Relaxed point defects in Pm2SeO6 (P21/c)

Each is one defect in a periodic cell, named by the atoms that it adds and removes. Nearby atoms may have rearranged, and its site needn't be the most stable one. Unless it was free, the lattice is the bulk crystal's, which may come from another functional.

Pm in place of one Se atom (O48Pm17Se7, charge -2, atomic moments summing to 0.9 μB), loosely relaxed in r2SCAN:
72
Lattice="-10.5729 0 0.0159 -4.8123 5.9422 7.4611 4.8123 5.9422 -7.4611" pbc="T T T"
Pm 4.809 5.94 -7.457
O -0.902 6.166 -5.735
Pm -3.155 5.435 -5.586
Pm 2.083 5.404 -5.599
O -6.321 6.255 -5.363
O 1.584 7.33 -4.155
O 0.89 3.892 -4.071
O -3.697 7.342 -4.104
O -4.401 3.887 -4.024
Se -2.88 2.973 -3.722
Se 2.407 2.973 -3.73
O -6.64 8.018 -3.376
O -1.35 7.99 -3.418
O -7.353 4.539 -3.262
O -2.068 4.56 -3.289
O -8.641 2.752 -2.015
O -3.369 2.76 -2.031
O -8.626 8.687 -2.012
O -3.327 8.686 -2.012
Pm -7.9 6.449 -1.89
Pm -2.595 6.44 -1.887
Pm -5.567 3.483 -1.841
Pm -0.325 3.486 -1.829
Pm -5.568 9.422 -1.824
Pm -0.335 9.392 -1.812
O -4.843 5.731 -1.706
O 0.411 5.769 -1.727
O -1.043 1.918 -0.48
O -6.024 1.615 -0.415
O -6.113 7.516 -0.41
O -0.852 7.503 -0.382
O -1.859 10.757 -0.436
O -6.808 5.032 -0.298
O -1.533 5.042 -0.286
O -6.81 10.991 -0.305
Se -5.285 0.002 0.007
Se -5.286 5.944 0.008
Se 0 5.944 0
O -3.761 0.897 0.321
O -9.04 6.845 0.302
O -3.764 6.856 0.314
O -9.72 4.384 0.398
O -4.459 4.372 0.426
O -4.548 10.272 0.432
O -8.716 1.126 0.45
O -9.526 9.969 0.5
O -10.984 6.118 1.743
O -5.73 6.156 1.723
Pm -10.24 2.496 1.827
Pm -5.004 2.467 1.84
Pm -10.248 8.401 1.847
Pm -7.977 5.446 1.903
Pm -2.672 5.44 1.907
Pm -5.005 8.403 1.858
O -7.246 3.2 2.026
O -1.948 3.201 2.029
O -7.201 9.127 2.048
O -1.932 9.137 2.033
O -8.504 7.328 3.306
O -3.221 7.348 3.28
O -9.224 3.897 3.433
O -3.933 3.87 3.394
Se -7.693 2.972 3.738
Se -2.406 2.973 3.731
O -6.171 8 4.041
O -6.876 4.544 4.119
O -11.463 7.995 4.089
O -12.159 4.558 4.172
O -4.259 5.635 5.384
Pm -12.663 6.484 5.62
Pm -7.413 6.452 5.602
O -9.667 5.722 5.751

Se in place of one O atom (O47Pm16Se9, charge +2), loosely relaxed in r2SCAN:
72
Lattice="-10.5729 0 0.0159 -4.8123 5.9422 7.4611 4.8123 5.9422 -7.4611" pbc="T T T"
O -1.059 6.188 -5.744
Pm -3.363 5.362 -5.564
O -6.048 6.152 -5.566
Pm 2.347 5.493 -5.501
O -3.7 7.403 -4.251
O 0.899 3.84 -3.979
O -4.42 3.855 -4.014
O 1.512 7.289 -4.004
Se -2.91 8.904 -3.684
Se 2.359 8.869 -3.705
O -1.379 8.019 -3.462
O -6.681 7.955 -3.415
O -2.074 4.536 -3.349
O -7.396 4.494 -3.157
O -8.736 2.512 -1.967
O -3.268 2.761 -1.983
O -3.345 8.674 -2.01
O -8.523 8.784 -1.953
Pm -5.486 3.58 -1.873
Pm -2.533 6.415 -1.892
Pm -0.348 3.442 -1.839
Pm -7.917 6.464 -1.819
Pm -5.589 9.356 -1.838
Pm -0.249 9.416 -1.778
O 0.44 5.68 -1.687
O -4.801 5.815 -1.736
O -0.788 1.651 -0.387
O -6.298 1.8 -0.389
O -0.836 7.462 -0.4
O -6.056 7.6 -0.374
O -1.509 4.967 -0.287
O -6.745 5.168 -0.297
O -6.922 11 -0.262
O -1.43 11.055 -0.265
Se -10.57 5.911 0.03
Se -5.228 6.016 -0.006
Se -5.332 11.732 0.116
Se -7.796 2.695 0.161
O -9.054 6.832 0.331
O -3.701 6.893 0.292
O -3.86 0.859 0.359
O -4.436 4.386 0.376
O -9.732 10.091 0.409
O -4.516 10.244 0.431
O -9.701 4.299 0.472
O -11.001 6.09 1.74
O -5.639 6.171 1.73
O -7.12 3.273 1.828
Pm -2.708 5.404 1.821
Pm -10.507 2.491 1.902
Pm -4.863 2.456 1.873
Pm -7.917 5.548 1.944
Pm -10.303 8.368 1.855
Pm -4.997 8.399 1.89
O -2.184 3.032 1.978
O -7.288 9.09 2.024
O -1.934 9.182 2.067
O -3.169 7.299 3.247
O -9.188 3.888 3.382
O -8.544 7.317 3.39
O -3.938 3.885 3.493
Se -7.688 8.888 3.737
Se -12.979 8.877 3.77
O -12.07 4.472 3.982
O -6.18 7.952 4.033
O -6.884 4.527 4.099
O -11.459 7.993 4.108
Pm -12.665 6.252 5.333
O -4.36 5.682 5.605
Pm -7.421 6.454 5.633
O -9.814 5.787 5.83
Se -15.231 5.963 7.413

Se in place of one O atom (O47Pm16Se9, charge +4), loosely relaxed in r2SCAN:
72
Lattice="-10.5729 0 0.0159 -4.8123 5.9422 7.4611 4.8123 5.9422 -7.4611" pbc="T T T"
O -6.184 6.113 -5.729
O -0.779 6.105 -5.726
Pm -3.053 5.494 -5.574
Pm 2.03 5.454 -5.515
O -3.745 7.361 -4.16
O 1.522 7.338 -4.083
O -4.43 3.941 -3.964
O 0.887 3.851 -3.989
Se -2.912 2.997 -3.749
Se 2.347 8.916 -3.717
O -1.387 8.021 -3.53
O -2.041 4.584 -3.421
O -6.681 7.99 -3.399
O -7.41 4.429 -3.085
O -3.287 8.742 -2.071
O -3.184 2.838 -1.981
Pm -2.767 6.459 -1.958
O -8.633 8.746 -1.989
Pm -0.325 9.463 -1.98
O -8.946 2.539 -1.876
Pm -0.527 3.432 -1.888
Pm -5.486 3.465 -1.785
Pm -7.774 6.494 -1.838
Pm -5.526 9.393 -1.832
O -5.007 5.796 -1.729
O 0.702 5.428 -1.444
O -0.861 7.581 -0.57
O -6.013 1.516 -0.396
O -1.452 5.085 -0.351
O -0.824 1.554 -0.335
O -6.118 7.572 -0.315
O -6.762 10.933 -0.273
O -1.553 10.893 -0.315
O -6.853 5.114 -0.177
Se -8.325 2.906 -0.129
Se -0.055 6.171 -0.09
Se -5.286 5.983 0.033
Se -5.225 11.841 -0.004
Se -0.137 11.819 -0.014
O -3.742 6.878 0.247
O -3.686 0.879 0.274
O -4.451 4.394 0.348
O -9.086 6.956 0.32
O -8.745 1.255 0.372
O -4.391 10.277 0.385
O -9.643 10.464 0.421
O -10.887 6.024 1.634
Pm -4.954 2.462 1.801
O -5.591 6.166 1.775
Pm -5.047 8.455 1.823
O -7.246 3.241 1.918
Pm -2.729 5.436 1.855
Pm -10.224 8.515 1.896
Pm -10.462 2.395 1.976
O -2.085 3.143 1.994
Pm -7.851 5.614 2.013
O -7.398 9.091 1.979
O -1.893 9.178 2.069
O -9.222 3.91 3.337
O -3.218 7.348 3.308
O -3.957 3.934 3.42
O -8.635 7.387 3.422
Se -7.718 2.994 3.664
Se -2.404 8.886 3.715
O -6.226 7.965 3.937
O -12.131 4.518 4.085
O -6.884 4.595 4.065
O -11.513 7.968 4.165
Pm -12.626 6.281 5.517
Pm -7.485 6.435 5.569
O -9.667 5.687 5.716
O -4.376 5.789 5.791

Se in place of one O atom (O47Pm16Se9, charge +6), loosely relaxed in r2SCAN:
72
Lattice="-10.5729 0 0.0159 -4.8123 5.9422 7.4611 4.8123 5.9422 -7.4611" pbc="T T T"
O -0.994 6.201 -5.778
O -6.108 6.077 -5.683
Pm -3.238 5.411 -5.6
Pm 2.22 5.484 -5.52
O -3.68 7.415 -4.254
O -4.381 3.934 -4.04
O 0.925 3.854 -3.954
O 1.535 7.311 -4.042
Se 2.36 8.896 -3.701
O -1.973 4.525 -3.479
O -1.389 8.089 -3.473
O -6.652 7.97 -3.418
O -7.31 4.496 -3.293
Pm -2.629 6.475 -2.067
O -3.39 8.719 -2.085
O -3.128 2.866 -1.996
O -8.557 8.732 -1.966
Pm -0.496 3.36 -1.896
Pm -5.383 3.489 -1.932
Pm -7.811 6.437 -1.87
Pm -5.601 9.415 -1.911
Pm -0.289 9.518 -1.899
O -8.7 2.752 -1.748
O -4.997 5.797 -1.732
O 0.727 5.318 -1.399
O -0.824 7.53 -0.607
O -1.449 5.048 -0.359
O -0.855 1.607 -0.3
O -6.657 2.12 -0.339
O -7.223 4.638 -0.349
O -6.161 7.388 -0.272
O -1.551 11.012 -0.267
O -6.804 10.9 -0.229
Se -8.006 3.125 -0.111
Se -0.041 6.119 -0.092
Se -5.051 6.037 0.012
Se -5.249 11.653 0.131
O -3.615 6.931 0.229
O -9.037 0.902 0.3
O -3.895 0.916 0.33
O -4.442 4.397 0.264
O -9.065 6.9 0.314
O -9.751 10.306 0.34
O -4.377 10.227 0.439
O -10.863 5.982 1.633
O -5.499 6.075 1.714
Pm -10.249 8.484 1.837
Pm -4.955 2.501 1.88
Pm -2.62 5.406 1.913
Pm -4.994 8.417 1.922
Pm -10.43 2.375 1.952
O -2.092 3.112 2.006
O -7.149 3.407 1.985
O -7.348 8.983 1.952
O -1.966 9.096 1.986
Pm -7.789 5.744 2.088
O -9.228 3.958 3.315
O -3.222 7.354 3.428
O -3.934 3.927 3.457
O -8.673 7.396 3.479
Se -7.724 3.06 3.686
Se -12.924 8.912 3.687
Se -7.681 8.904 3.681
O -6.22 7.869 3.931
O -12.115 4.527 4.083
O -11.478 7.986 4.103
O -6.936 4.644 4.166
Pm -12.722 6.33 5.535
O -4.447 5.825 5.723
Pm -7.487 6.46 5.663
O -9.872 5.893 5.858
Se -4.824 5.948 7.449

Se in place of one O atom (O47Pm16Se9, charge +8), loosely relaxed in r2SCAN:
72
Lattice="-10.5729 0 0.0159 -4.8123 5.9422 7.4611 4.8123 5.9422 -7.4611" pbc="T T T"
O -0.493 6.028 -5.716
Pm 2.055 5.426 -5.552
O -6.272 6.376 -5.616
Pm -2.743 5.602 -5.538
O -4.752 4.508 -4.536
O -4.12 6.955 -4.242
O 1.531 7.357 -4.084
O 0.958 3.817 -4.004
Se -5.528 5.958 -3.852
O -7.008 5.056 -3.477
O -1.472 7.924 -3.531
O -2.051 4.542 -3.406
O -6.372 7.579 -3.389
O -3.466 2.876 -2.181
O -4.908 5.64 -2.214
O -8.384 2.803 -2.081
O -3.329 8.624 -2.094
O -8.432 8.745 -2.046
Pm -0.182 3.54 -1.885
Pm -2.626 6.366 -1.894
Pm -0.208 9.233 -1.911
Pm -5.756 3.393 -1.756
O 0.261 5.848 -1.796
Pm -8.047 6.464 -1.829
Pm -5.58 9.297 -1.84
O -0.877 1.433 -0.544
O -6.177 7.427 -0.39
O -6.113 1.48 -0.269
O -6.864 5.009 -0.318
O -1.539 4.979 -0.314
O -0.94 7.533 -0.346
O -6.725 10.874 -0.232
Se -10.508 0.111 -0.077
Se -5.155 11.793 -0.059
Se -0.065 5.977 -0.036
O -3.634 0.845 0.121
Se -5.417 5.915 0.144
O -0.857 10.559 0.105
O -4.533 4.375 0.241
O -3.876 6.787 0.212
O -4.319 10.221 0.229
O -9.694 4.412 0.263
O -9.13 6.945 0.265
O -9.021 0.813 0.366
O -10.963 6.093 1.726
Pm -5.035 8.44 1.745
Pm -5.014 2.444 1.773
Pm -10.244 2.677 1.818
Pm -2.653 5.387 1.774
Pm -8.107 5.519 1.82
O -5.781 6.12 1.798
Pm -10.36 8.43 1.801
O -2.002 3.057 1.949
O -2.066 9.043 2.005
O -7.386 9.19 1.975
O -7.403 3.11 2.054
O -3.324 7.154 3.341
O -8.578 7.442 3.273
O -3.926 3.913 3.381
O -9.172 3.956 3.494
Se -2.482 2.978 3.636
Se -2.494 8.607 3.616
Se -7.59 8.895 3.687
Se -7.617 3.168 3.795
O -11.437 7.954 3.92
O -11.983 4.365 3.992
O -6.156 8 4.006
O -6.733 4.574 4.212
Pm -7.569 6.479 5.446
Pm -12.492 6.269 5.54
O -9.793 5.731 5.642
O -4.155 5.508 5.851

Se in place of one O atom (O47Pm16Se9, charge -2), loosely relaxed in r2SCAN:
72
Lattice="-10.5729 0 0.0159 -4.8123 5.9422 7.4611 4.8123 5.9422 -7.4611" pbc="T T T"
O -0.889 6.17 -5.742
Pm 1.954 5.349 -5.554
Pm -3.152 5.386 -5.593
Se -5.981 5.824 -4.791
O 1.621 7.364 -4.159
O -3.619 7.405 -4.134
O -4.361 3.779 -3.994
O 0.772 3.83 -3.999
O -1.29 8.031 -3.427
O -2.064 4.532 -3.294
O -6.616 8.137 -3.347
O -7.534 4.395 -3.073
O -8.817 2.606 -1.953
O -3.286 2.709 -1.98
O -8.616 8.725 -2.017
O -3.267 8.729 -2.01
Pm -7.868 6.473 -1.922
Pm -2.564 6.47 -1.917
Pm -5.551 3.426 -1.836
Pm -0.385 3.488 -1.779
Pm -0.274 9.447 -1.8
Pm -5.506 9.462 -1.838
O -4.797 5.693 -1.721
O 0.417 5.775 -1.73
O -6.057 1.596 -0.41
O -6.078 7.51 -0.449
O -0.847 7.551 -0.403
O -0.902 1.769 -0.339
O -6.788 5.032 -0.33
O -1.521 5.083 -0.283
O -1.693 10.814 -0.254
O -6.781 10.983 -0.321
Se -5.273 0.019 -0.008
Se -5.263 5.928 -0.02
Se -10.555 6.002 0.007
Se -10.568 11.847 0.052
O -3.745 0.908 0.335
O -9.036 6.91 0.286
O -3.743 6.852 0.293
O -9.589 10.087 0.311
O -8.866 0.977 0.352
O -9.721 4.432 0.414
O -4.442 4.355 0.417
O -4.519 10.268 0.422
O -5.716 6.147 1.694
O -10.976 6.214 1.73
Pm -10.193 2.504 1.791
Pm -4.992 8.374 1.838
Pm -10.371 8.517 1.841
Pm -4.967 2.479 1.851
Pm -7.977 5.493 1.892
Pm -2.65 5.464 1.895
O -1.901 3.237 2.027
O -7.194 3.254 2.006
O -7.202 9.083 2.04
O -2.095 9.052 2.093
O -8.501 7.29 3.325
O -3.317 7.257 3.334
O -9.169 3.933 3.417
O -3.908 3.919 3.392
Se -12.951 3.027 3.747
Se -7.629 3.018 3.727
Se -7.666 8.838 3.752
Se -2.531 8.826 3.82
O -6.819 4.578 4.141
O -11.558 7.946 4.133
O -6.144 7.948 4.056
O -12.169 4.621 4.168
O -4.499 5.756 5.646
Pm -12.82 6.395 5.653
Pm -7.286 6.422 5.672
O -9.584 5.738 5.767

Se in place of one O atom (O47Pm16Se9, charge -4), loosely relaxed in r2SCAN:
72
Lattice="-10.5729 0 0.0159 -4.8123 5.9422 7.4611 4.8123 5.9422 -7.4611" pbc="T T T"
O -6.285 6.055 -5.705
Pm -3.029 5.393 -5.61
Pm 2.007 5.428 -5.598
O -0.901 6.199 -5.517
O -3.585 7.334 -4.193
O 0.852 3.849 -4.105
O -4.398 3.88 -4.079
O 1.581 7.323 -4.114
Se -8.184 8.888 -3.655
O -2.05 4.511 -3.404
O -1.296 8.064 -3.394
O -6.683 7.947 -3.279
O -7.436 4.51 -3.203
O -8.773 2.58 -2.151
O -3.283 2.8 -2.024
O 0.207 5.782 -2.023
O -8.68 8.68 -1.966
O -3.288 8.677 -2.035
Pm -5.563 3.508 -1.858
Pm -0.383 3.498 -1.934
Pm -2.404 6.464 -1.933
O -4.675 5.727 -1.777
Pm -8.125 6.401 -1.774
Pm -5.517 9.446 -1.8
Pm -0.319 9.45 -1.803
O -6.226 1.782 -0.474
O -0.8 1.54 -0.389
O -6.675 5.125 -0.362
O -5.95 7.545 -0.419
O -0.936 7.724 -0.391
O -1.659 4.916 -0.31
O -6.968 10.834 -0.328
O -1.549 10.965 -0.328
Se -5.14 5.961 -0.085
Se -5.29 0.027 -0.023
Se -0.077 5.954 0.032
Se -0.013 11.85 0.013
Se -9.129 3.91 0.19
O -3.627 6.845 0.25
O -3.585 1.056 0.331
O -9.069 0.828 0.406
O -4.41 4.333 0.357
O -8.839 7.036 0.427
O -4.341 10.122 0.399
O -9.81 10.261 0.429
O -5.546 6.136 1.681
Pm -4.942 2.43 1.819
Pm -10.289 8.363 1.812
Pm -4.951 8.39 1.767
Pm -2.68 5.389 1.869
O -11.119 6.182 1.898
Pm -10.352 2.253 2.042
Pm -7.776 5.607 1.959
O -7.249 9.042 1.987
O -1.924 9.185 2.021
O -1.943 3.139 2.079
O -7.058 3.311 2.102
O -3.207 7.308 3.148
O -9.178 3.84 3.412
O -3.923 3.879 3.43
O -8.584 7.347 3.375
Se -7.639 3.009 3.73
Se -7.71 8.886 3.7
Se -2.43 8.872 3.686
O -6.206 7.92 3.999
O -11.472 8.007 4.057
O -12.154 4.499 4.206
O -6.88 4.62 4.222
O -9.658 5.718 5.533
Pm -12.628 6.417 5.609
Pm -7.492 6.462 5.641
O -4.325 5.717 5.769

Se in place of one O atom (O47Pm16Se9, charge +3, atomic moments summing to 0.8 μB), loosely relaxed in r2SCAN:
72
Lattice="-10.5729 0 0.0159 -4.8123 5.9422 7.4611 4.8123 5.9422 -7.4611" pbc="T T T"
O -1.022 6.198 -5.731
O -6.025 6.161 -5.645
Pm -3.293 5.388 -5.507
Pm 2.247 5.475 -5.484
O -3.719 7.408 -4.238
O 0.901 3.841 -3.986
O -4.411 3.86 -4.017
O 1.497 7.288 -4.013
Se -2.907 8.905 -3.688
Se 2.356 8.86 -3.707
O -1.379 8.011 -3.471
O -2.067 4.54 -3.36
O -6.687 7.93 -3.426
O -7.392 4.505 -3.18
O -8.714 2.515 -1.974
O -3.259 2.764 -1.983
O -3.329 8.686 -2.008
O -8.53 8.769 -1.955
Pm -5.475 3.595 -1.88
Pm -2.538 6.422 -1.877
Pm -0.34 3.439 -1.846
Pm -7.916 6.453 -1.815
Pm -5.585 9.32 -1.831
Pm -0.252 9.39 -1.821
O 0.44 5.678 -1.687
O -4.81 5.831 -1.741
O -0.764 1.612 -0.361
O -6.31 1.814 -0.393
O -0.818 7.486 -0.41
O -6.072 7.585 -0.355
O -1.507 4.978 -0.286
O -6.743 5.142 -0.296
O -1.493 11.016 -0.286
O -6.925 11.001 -0.225
Se -10.568 5.92 0.029
Se -5.228 6.005 -0.005
Se -10.535 11.854 -0.011
Se -7.822 2.672 0.143
Se -5.333 11.723 0.121
O -3.867 0.864 0.33
O -9.052 6.838 0.335
O -3.705 6.896 0.293
O -4.423 4.384 0.358
O -9.734 10.214 0.423
O -4.498 10.25 0.445
O -9.714 4.308 0.475
O -11.008 6.107 1.739
O -5.628 6.146 1.735
O -7.146 3.25 1.83
Pm -2.71 5.406 1.821
Pm -10.506 2.546 1.916
Pm -4.865 2.48 1.857
Pm -7.908 5.541 1.931
Pm -10.295 8.37 1.862
Pm -5 8.378 1.895
O -2.194 3.032 1.974
O -7.292 9.083 2.021
O -1.929 9.19 2.058
O -3.152 7.298 3.256
O -9.183 3.902 3.396
O -8.55 7.313 3.395
O -3.937 3.894 3.501
Se -7.683 8.884 3.736
Se -12.969 8.88 3.762
O -12.052 4.447 3.982
O -6.179 7.944 4.034
O -6.865 4.527 4.09
O -11.435 8.008 4.091
Pm -12.574 6.262 5.318
Pm -7.496 6.443 5.593
O -4.282 5.704 5.714
O -9.854 5.772 5.823

Se in place of one O atom (O47Pm16Se9, charge +1, atomic moments summing to 0.9 μB), loosely relaxed in r2SCAN:
72
Lattice="-10.5729 0 0.0159 -4.8123 5.9422 7.4611 4.8123 5.9422 -7.4611" pbc="T T T"
O -1.031 6.133 -5.653
Pm -3.304 5.348 -5.584
O -6.056 6.127 -5.565
Pm 2.338 5.504 -5.524
O -3.684 7.383 -4.264
O 0.892 3.843 -3.956
O -4.406 3.861 -4.019
O 1.519 7.273 -4.018
Se -8.171 2.946 -3.679
Se -2.895 8.901 -3.721
Se 2.345 8.862 -3.712
O -1.365 8.021 -3.467
O -6.691 7.953 -3.412
O -2.072 4.526 -3.334
O -7.402 4.502 -3.138
O -3.274 2.757 -1.98
O -3.337 8.676 -2.039
O -8.558 8.758 -1.966
O -8.749 2.514 -1.947
Pm -5.475 3.609 -1.875
Pm -2.533 6.436 -1.914
Pm -0.374 3.439 -1.82
Pm -7.94 6.469 -1.81
Pm -5.577 9.364 -1.849
Pm -0.256 9.433 -1.797
O 0.423 5.677 -1.671
O -4.803 5.845 -1.738
O -0.719 1.653 -0.38
O -6.409 1.914 -0.417
O -0.844 7.484 -0.42
O -6.065 7.605 -0.354
O -1.555 4.997 -0.289
O -6.741 5.178 -0.291
O -6.948 10.894 -0.274
O -1.396 11.057 -0.3
Se -0.036 5.924 0.029
Se -5.226 6.033 -0.002
Se -7.892 2.771 0.109
Se -5.314 11.707 0.123
O -3.7 6.911 0.298
O -3.702 0.884 0.387
O -4.436 4.398 0.363
O -9.077 6.829 0.352
O -9.736 10.072 0.411
O -4.47 10.221 0.435
O -9.794 4.338 0.509
O -11.071 6.142 1.744
O -5.625 6.173 1.742
Pm -4.869 2.396 1.84
O -7.123 3.272 1.847
Pm -2.744 5.399 1.847
Pm -10.506 2.453 1.906
Pm -10.306 8.386 1.856
Pm -4.99 8.41 1.901
O -2.174 3.043 1.979
Pm -7.91 5.544 1.95
O -7.272 9.08 2.031
O -1.943 9.184 2.079
O -9.184 3.867 3.345
O -3.165 7.308 3.273
O -8.547 7.322 3.381
O -3.961 3.856 3.466
Se -7.686 8.88 3.741
O -12.101 4.467 3.997
O -6.184 7.944 4.044
O -6.89 4.537 4.094
O -11.451 8.022 4.116
Pm -12.562 6.269 5.37
O -4.26 5.669 5.622
O -9.747 5.686 5.687
Pm -7.483 6.431 5.657
Se -15.193 5.949 7.413

Se in place of one O atom (O47Pm16Se9, charge +5, atomic moments summing to 0.8 μB), loosely relaxed in r2SCAN:
72
Lattice="-10.5729 0 0.0159 -4.8123 5.9422 7.4611 4.8123 5.9422 -7.4611" pbc="T T T"
O -0.995 6.206 -5.781
O -6.113 6.089 -5.685
Pm -3.24 5.398 -5.593
Pm 2.217 5.493 -5.505
O -3.679 7.421 -4.271
O -4.384 3.908 -4.042
O 0.923 3.858 -3.962
O 1.536 7.305 -4.037
Se 2.355 8.894 -3.696
O -1.984 4.523 -3.487
O -1.391 8.09 -3.482
O -6.657 7.97 -3.412
O -7.327 4.509 -3.275
Pm -2.667 6.472 -2.055
O -3.377 8.731 -2.092
O -3.126 2.857 -2.001
O -8.58 8.725 -1.962
Pm -0.495 3.376 -1.914
Pm -5.367 3.535 -1.902
Pm -5.594 9.393 -1.884
Pm -0.303 9.507 -1.895
O -4.939 5.815 -1.849
Pm -7.784 6.459 -1.832
O -8.73 2.73 -1.746
O 0.716 5.352 -1.418
O -0.818 7.532 -0.599
O -1.447 5.027 -0.369
O -0.839 1.608 -0.313
O -6.674 2.108 -0.349
O -7.281 4.604 -0.349
O -6.13 7.582 -0.309
O -1.554 11.017 -0.268
O -6.802 10.901 -0.224
Se -8.038 3.092 -0.109
Se -0.058 6.11 -0.081
Se -5.121 6.01 -0.012
Se -5.249 11.66 0.129
O -3.644 6.894 0.191
O -9.032 0.88 0.3
O -3.89 0.921 0.327
O -4.357 4.312 0.294
O -9.068 6.854 0.36
O -4.357 10.248 0.43
O -9.767 10.292 0.362
O -10.949 6.016 1.633
O -5.406 6.126 1.83
Pm -4.942 2.51 1.859
Pm -2.715 5.393 1.875
Pm -10.253 8.447 1.858
Pm -4.986 8.411 1.883
Pm -10.436 2.386 1.957
O -2.095 3.106 2.015
O -7.137 3.411 1.978
O -7.352 8.966 1.95
O -1.954 9.114 1.994
Pm -7.666 5.761 2.087
O -9.217 3.959 3.302
O -3.207 7.364 3.428
O -3.944 3.916 3.465
O -8.659 7.37 3.48
Se -7.72 3.062 3.676
Se -12.924 8.921 3.692
Se -7.682 8.891 3.679
O -6.215 7.87 3.93
O -12.129 4.514 4.095
O -11.471 8.01 4.124
O -6.925 4.649 4.165
Pm -12.706 6.328 5.518
O -4.432 5.802 5.727
Pm -7.492 6.46 5.661
O -9.882 5.906 5.858
Se -4.822 5.941 7.449

Se in place of one O atom (O47Pm16Se9, charge +7, atomic moments summing to 0.9 μB), loosely relaxed in r2SCAN:
72
Lattice="-10.5729 0 0.0159 -4.8123 5.9422 7.4611 4.8123 5.9422 -7.4611" pbc="T T T"
O -6.285 6.253 -5.87
O -0.512 5.998 -5.704
Pm 2.067 5.45 -5.589
Pm -2.764 5.636 -5.583
O -4.676 4.398 -4.517
O -4.11 6.955 -4.186
O 1.526 7.332 -4.079
O 1.006 3.841 -4.047
Se -5.423 5.746 -3.744
O -6.637 7.946 -3.458
O -1.481 7.893 -3.507
O -2.051 4.544 -3.402
O -7.014 4.899 -3.351
O -3.461 2.837 -2.202
O -8.367 2.828 -2.086
O -4.803 5.512 -2.146
O -3.341 8.625 -2.085
O -8.542 8.762 -1.981
Pm -0.142 3.562 -1.923
Pm -2.564 6.374 -1.853
Pm -0.264 9.286 -1.925
Pm -5.599 9.37 -1.871
O 0.268 5.859 -1.774
Pm -8.047 6.498 -1.832
Pm -5.752 3.304 -1.64
O -0.82 1.628 -0.654
O -6.107 7.409 -0.473
O -6.842 5.014 -0.309
O -1.524 4.98 -0.282
O -0.885 7.531 -0.291
O -1.331 10.888 -0.325
Se -0.057 0.201 -0.154
O -6.165 1.458 -0.213
O -6.716 10.869 -0.245
Se -0.037 5.94 -0.009
Se -5.162 11.81 -0.049
O -3.678 0.917 0.146
Se -5.397 5.913 0.167
O -3.848 6.767 0.242
O -4.299 10.251 0.223
O -9.063 0.822 0.309
O -9.688 4.372 0.261
O -4.538 4.365 0.319
O -9.082 6.88 0.293
Pm -4.999 8.465 1.733
Pm -10.318 2.599 1.798
Pm -8.083 5.432 1.837
Pm -2.645 5.363 1.846
O -10.919 6.034 1.76
O -5.799 6.176 1.798
Pm -4.949 2.418 1.851
Pm -10.281 8.308 1.854
O -7.417 3.011 2.041
O -2.041 3.097 1.962
O -1.932 9.109 2.009
O -7.346 9.198 1.974
O -3.273 7.23 3.303
O -8.502 7.393 3.253
O -3.939 3.872 3.416
O -9.209 3.892 3.459
Se -2.416 8.672 3.61
Se -2.419 2.95 3.702
Se -7.551 8.876 3.686
Se -7.654 3.106 3.773
O -11.396 7.944 3.956
O -6.11 8.004 3.996
O -12.099 4.498 4.057
O -6.793 4.553 4.111
Pm -7.509 6.441 5.492
Pm -12.561 6.291 5.563
O -9.77 5.781 5.656
O -4.176 5.509 5.849

Se in place of one O atom (O47Pm16Se9, charge -1, atomic moments summing to 0.8 μB), loosely relaxed in r2SCAN:
72
Lattice="-10.5729 0 0.0159 -4.8123 5.9422 7.4611 4.8123 5.9422 -7.4611" pbc="T T T"
O -0.862 6.164 -5.738
Pm -3.117 5.393 -5.583
Pm 1.887 5.368 -5.533
Se -6.002 5.813 -4.918
O 1.605 7.363 -4.153
O -3.638 7.395 -4.131
O -4.359 3.804 -3.993
O 0.782 3.835 -3.985
O -1.302 8.019 -3.433
O -2.048 4.531 -3.297
O -6.621 8.095 -3.348
O -7.493 4.445 -3.111
O -8.758 2.643 -1.952
O -3.274 2.721 -1.975
O -8.615 8.72 -2.009
O -3.263 8.726 -2.005
Pm -7.888 6.471 -1.882
Pm -2.573 6.459 -1.907
Pm -5.545 3.435 -1.826
Pm -0.362 3.478 -1.783
Pm -5.514 9.442 -1.832
Pm -0.273 9.43 -1.817
O -4.819 5.704 -1.726
O 0.411 5.761 -1.719
O -6.088 1.585 -0.406
O -6.088 7.51 -0.424
O -0.849 7.547 -0.402
O -0.863 1.684 -0.323
O -6.793 5.03 -0.313
O -1.523 5.065 -0.278
O -1.621 10.873 -0.259
O -6.785 10.979 -0.308
Se -5.276 0.019 -0.017
Se -5.269 5.929 -0.014
Se -10.566 5.991 0.017
Se -10.561 11.846 0.034
O -8.927 0.936 0.321
O -3.752 0.917 0.31
O -3.747 6.848 0.291
O -9.046 6.907 0.3
O -9.62 10.147 0.281
O -9.725 4.423 0.424
O -4.444 4.352 0.407
O -4.5 10.271 0.406
O -5.704 6.138 1.707
O -10.988 6.21 1.737
Pm -10.199 2.529 1.816
Pm -4.991 8.367 1.847
Pm -10.361 8.503 1.846
Pm -4.981 2.491 1.851
Pm -7.97 5.492 1.901
Pm -2.661 5.457 1.897
O -7.217 3.24 2.007
O -1.905 3.225 2.031
O -7.209 9.089 2.039
O -2.09 9.079 2.084
O -8.506 7.305 3.334
O -3.292 7.269 3.346
O -9.174 3.932 3.433
O -3.906 3.915 3.403
Se -7.639 3.009 3.732
Se -12.951 3.011 3.752
Se -2.503 8.849 3.807
Se -7.664 8.853 3.755
O -6.817 4.571 4.14
O -6.145 7.95 4.058
O -11.528 7.972 4.11
O -12.156 4.598 4.174
Pm -12.778 6.404 5.626
Pm -7.321 6.419 5.642
O -4.49 5.771 5.697
O -9.614 5.74 5.753
